Relaxed crystal structures

Ti6MnSn2 (P-62m), relaxed in r2SCAN:
{"group": "P-62m", "cell": {"a": 7.591, "c": 3.183}, "sites": [["Ti", "3g", 0.244, 0, 0.5], ["Ti", "3f", 0.6296, 0, 0], ["Mn", "1a", 0, 0, 0], ["Sn", "2d", "1/3", "2/3", 0.5]]}

TiCrSn4 (P6222), relaxed in r2SCAN:
{"group": "P6_222", "cell": {"a": 5.654, "c": 14.162}, "sites": [["Cr", "3b", 0, 0, 0.5], ["Ti", "3d", 0.5, 0, 0.5], ["Sn", "6f", 0.5, 0, 0.1141], ["Sn", "6i", 0.1712, 0.3424, 0]]}

TiCrSn4 (F222), relaxed in r2SCAN:
{"group": "F222", "cell": {"a": 5.598, "b": 9.93, "c": 18.809}, "sites": [["Cr", "8g", 0, 0, 0.1261], ["Ti", "8h", 0.25, 0.25, 0.1236], ["Sn", "8g", 0, 0, 0.414], ["Sn", "8h", 0.25, 0.25, 0.6645], ["Sn", "8f", 0, 0.1693, 0], ["Sn", "8i", 0.25, 0.4164, 0.25]]}

TiCrSn4 (P6222), relaxed in r2SCAN:
{"group": "P6_222", "cell": {"a": 5.597, "c": 14.506}, "sites": [["Ti", "3b", 0, 0, 0.5], ["Cr", "3d", 0.5, 0, 0.5], ["Sn", "6f", 0.5, 0, 0.1104], ["Sn", "6i", 0.1631, 0.3262, 0]]}

Ti3Mn8Sn5 (Pm-3m), relaxed in r2SCAN:
{"group": "Pm-3m", "cell": {"a": 6.48}, "sites": [["Mn", "8g", 0.2559, 0.2559, 0.2559], ["Ti", "3c", 0, 0.5, 0.5], ["Sn", "1a", 0, 0, 0], ["Sn", "1b", 0.5, 0.5, 0.5], ["Sn", "3d", 0.5, 0, 0]]}

Ti3CrSn8 (C2), relaxed in r2SCAN:
{"group": "C2", "cell": {"a": 5.645, "b": 19.126, "c": 5.659, "beta": 120.35}, "sites": [["Cr", "2a", 0, 0.127, 0], ["Ti", "2a", 0, 0.8714, 0], ["Ti", "2b", 0, 0.1214, 0.5], ["Ti", "2b", 0, 0.3769, 0.5], ["Sn", "2a", 0, 0.4091, 0], ["Sn", "2a", 0, 0.5867, 0], ["Sn", "2b", 0, 0.6636, 0.5], ["Sn", "2b", 0, 0.8347, 0.5], ["Sn", "4c", 0.1639, -0.0008, 0.3364], ["Sn", "4c", 0.1694, 0.2475, 0.8288]]}

Ti5Mn7Sn4 (P-43m), relaxed in r2SCAN:
{"group": "P-43m", "cell": {"a": 6.42}, "sites": [["Ti", "1a", 0, 0, 0], ["Ti", "4e", 0.2507, 0.2507, 0.2507], ["Mn", "1b", 0.5, 0.5, 0.5], ["Mn", "3c", 0, 0.5, 0.5], ["Mn", "3d", 0.5, 0, 0], ["Sn", "4e", 0.7465, 0.7465, 0.7465]]}

Ti3Mn3Sn2 (Pn-3m), relaxed in r2SCAN:
{"group": "Pn-3m", "origin": 1, "cell": {"a": 6.457}, "sites": [["Ti", "2a", 0, 0, 0], ["Ti", "4b", 0.25, 0.25, 0.25], ["Mn", "6d", 0, 0.5, 0.5], ["Sn", "4c", 0.75, 0.75, 0.75]]}

Ti7Mn8Sn5 (I4/m), relaxed in r2SCAN:
{"group": "I4/m", "cell": {"a": 9.98, "c": 6.708}, "sites": [["Ti", "2a", 0, 0, 0], ["Ti", "4d", 0, 0.5, 0.25], ["Ti", "8h", 0.201, 0.3997, 0], ["Mn", "16i", 0.096, 0.1999, 0.2483], ["Sn", "2b", 0, 0, 0.5], ["Sn", "8h", 0.2964, 0.1055, 0]]}

Ti7Mn8Sn5 (I-4m2), relaxed in r2SCAN:
{"group": "I-4m2", "cell": {"a": 4.516, "c": 32.685}, "sites": [["Mn", "2a", 0, 0, 0], ["Mn", "4e", 0, 0, 0.2022], ["Ti", "4e", 0, 0, 0.3995], ["Mn", "2b", 0, 0, 0.5], ["Mn", "4e", 0, 0, 0.1004], ["Mn", "4e", 0, 0, 0.2995], ["Ti", "2c", 0, 0.5, 0.25], ["Ti", "4f", 0, 0.5, 0.0496], ["Ti", "4f", 0, 0.5, 0.651], ["Sn", "2d", 0, 0.5, 0.75], ["Sn", "4f", 0, 0.5, 0.1526], ["Sn", "4f", 0, 0.5, 0.5485]]}

Ti7Mn8Sn5 (P4/m), relaxed in r2SCAN:
{"group": "P4/m", "cell": {"a": 9.332, "c": 3.948}, "sites": [["Ti", "1c", 0.5, 0.5, 0], ["Ti", "4j", 0.2981, 0.0984, 0], ["Ti", "2f", 0, 0.5, 0.5], ["Mn", "4k", 0.1013, 0.1988, 0.5], ["Mn", "4k", 0.3988, 0.3002, 0.5], ["Sn", "1a", 0, 0, 0], ["Sn", "4j", 0.2038, 0.398, 0]]}

Ti7Mn8Sn5 (Cmcm), relaxed in r2SCAN:
{"group": "Cmcm", "cell": {"a": 5.924, "b": 9.961, "c": 23.488}, "sites": [["Ti", "4c", 0, 0.8453, 0.25], ["Ti", "16h", 0.2436, 0.9187, 0.1503], ["Ti", "8f", 0, 0.8603, 0.0449], ["Mn", "8g", 0.2491, 0.0864, 0.25], ["Mn", "8f", 0, 0.1605, 0.1489], ["Mn", "16h", 0.246, 0.0919, 0.0501], ["Sn", "4c", 0, 0.3351, 0.25], ["Sn", "8f", 0, 0.6706, 0.1481], ["Sn", "8f", 0, 0.3417, 0.0489]]}
